Relaxed surfaces of NbTi5C3 (C2/m)

Miller indices refer to the conventional cell with roughly a = 5.4 Å, b = 9.3 Å, c = 9.9 Å, beta = 100.4°. A slab's termination, or an adsorbate's site, needn't be the most stable one. Unless it was free, the lattice is the bulk crystal's, which may come from another functional.

A (15-1) slab (36 C, 12 Nb and 60 Ti atoms), relaxed in r2SCAN with the first 44 atoms held:
108
Lattice="10.2796 0 0 4.4718 13.4097 0 0 0 25.5604" pbc="T T F"
C 4.472 10.19 10.747
C 9.612 10.19 10.747
Ti 7.053 6.076 10.877
Ti 12.177 6.074 10.886
Nb 6.183 11.381 11.187
Ti 11.276 11.407 11.196
C 8.717 7.293 11.328
C 3.577 7.285 11.35
Ti 6.158 3.178 11.46
Ti 11.282 3.183 11.453
Ti 5.258 8.506 11.784
Ti 10.382 8.511 11.776
C 2.683 4.405 11.886
C 7.823 4.397 11.908
Ti 5.264 0.282 12.04
Nb 10.357 0.308 12.05
Ti 4.364 5.615 12.351
Ti 9.487 5.613 12.36
C 1.789 1.5 12.49
C 6.929 1.5 12.49
Ti 3.686 10.794 12.629
Ti 8.841 10.796 12.62
Nb 3.5 2.691 12.93
Ti 8.593 2.717 12.94
C 5.366 12.004 13.094
C 10.506 12.013 13.072
Ti 2.791 7.903 13.196
Ti 7.947 7.898 13.204
Ti 7.047 13.226 13.527
Ti 12.171 13.231 13.52
C 4.472 9.125 13.63
C 9.612 9.116 13.652
Nb 1.866 5.028 13.793
Ti 7.052 5.002 13.784
Ti 6.152 10.335 14.095
Ti 11.276 10.333 14.103
C 3.577 6.219 14.234
C 8.717 6.219 14.234
Ti 1.003 2.104 14.373
Ti 6.158 2.106 14.364
Nb 5.289 7.411 14.674
Ti 10.382 7.437 14.683
C 2.683 3.314 14.837
C 7.823 3.323 14.815
Ti 13.273 10.05 7.567
Ti 7.988 10.096 7.683
C 4.701 11.114 7.854
C 9.679 11.174 7.905
Ti 12.278 7.193 8.126
Ti 7.161 7.129 8.154
C 3.721 8.291 8.285
C 8.806 8.332 8.333
Ti 6.105 12.45 8.334
Ti 11.28 12.283 8.412
Ti 6.251 4.275 8.734
Nb 11.218 4.346 8.842
C 2.729 5.425 8.892
C 7.959 5.408 8.903
Ti 5.323 9.499 8.95
Ti 10.42 9.553 8.917
Ti 10.344 1.43 9.31
Ti 5.226 1.46 9.351
C 6.988 2.527 9.5
C 1.824 2.553 9.479
Nb 4.399 6.636 9.464
Ti 9.514 6.72 9.489
Ti 13.967 11.821 9.647
Ti 8.8 11.845 9.718
Ti 3.458 3.799 10.02
Ti 8.594 3.777 10.08
C 5.334 13.107 10.101
C 10.469 13.1 10.12
Ti 7.941 8.958 10.302
Nb 13.036 8.983 10.28
Ti 2.543 0.907 10.579
Ti 7.682 0.864 10.604
Ti 4.6 12.618 14.965
Ti 9.738 12.626 14.954
Ti 9.505 4.557 15.247
Ti 4.365 4.53 15.258
C 1.83 0.433 15.372
C 6.958 0.412 15.423
Nb 3.672 9.731 15.545
Ti 8.824 9.715 15.515
Ti 8.635 1.669 15.845
Ti 3.532 1.684 15.869
Ti 2.804 6.813 16.109
Ti 7.945 6.821 16.095
C 5.327 10.98 16.105
C 10.427 10.977 16.069
Ti 12.181 12.051 16.256
Nb 7.065 12.11 16.365
Ti 1.873 3.959 16.637
Ti 7.037 3.984 16.612
C 9.534 8.079 16.648
C 4.394 8.074 16.717
Ti 11.23 9.248 16.806
Ti 6.098 9.226 16.861
Ti 6.242 1.047 17.225
C 3.522 5.159 17.201
C 8.654 5.177 17.216
Nb 1.161 0.968 17.271
Ti 5.182 6.333 17.412
Ti 10.324 6.323 17.359
C 2.594 2.335 17.705
C 7.708 2.341 17.652
Nb 4.399 3.345 17.838
Ti 9.432 3.375 17.876
